Relaxed crystal structures

CrTeSe (P3m1), relaxed in r2SCAN+rVV10:
{"group": "P3m1", "cell": {"a": 3.623, "c": 6.167}, "sites": [["Cr", "1a", 0, 0, 0], ["Se", "1b", "1/3", "2/3", 0.2124], ["Te", "1c", "2/3", "1/3", 0.7131]]}

Pt2CrSe2 (P2/c), relaxed in r2SCAN+rVV10:
{"group": "P2/c", "cell": {"a": 6.963, "b": 3.893, "c": 7.379, "beta": 94.57}, "sites": [["Pt", "4g", 0.1742, 0.1166, 0.0754], ["Cr", "2e", 0, 0.6517, 0.25], ["Se", "4g", 0.2866, 0.3239, 0.376]]}

Cr3Te2Se2 (P-3m1), relaxed in r2SCAN+rVV10:
{"group": "P-3m1", "cell": {"a": 3.786, "c": 12.608}, "sites": [["Cr", "1a", 0, 0, 0], ["Se", "2d", "1/3", "2/3", 0.1206], ["Cr", "2c", 0, 0, 0.246], ["Te", "2d", "2/3", "1/3", 0.367]]}

Cr2Te2Se (P63/mmc), relaxed in r2SCAN+rVV10:
{"group": "P6_3/mmc", "cell": {"a": 3.806, "c": 18.87}, "sites": [["Se", "2c", "1/3", "2/3", 0.25], ["Cr", "4e", 0, 0, 0.1706], ["Te", "4f", "1/3", "2/3", 0.5894]]}

PtCr2Se6 (P-31m), relaxed in r2SCAN+rVV10:
{"group": "P-31m", "cell": {"a": 6.223, "c": 5.552}, "sites": [["Pt", "1a", 0, 0, 0], ["Cr", "2c", "1/3", "2/3", 0], ["Se", "6k", 0.3352, 0, 0.2525]]}

Cr2Te2Se (R-3m), relaxed in r2SCAN+rVV10:
{"group": "R-3m", "cell": {"a": 3.805, "c": 28.501}, "sites": [["Se", "3a", 0, 0, 0], ["Cr", "6c", 0, 0, 0.3863], ["Te", "6c", 0, 0, 0.2261]]}
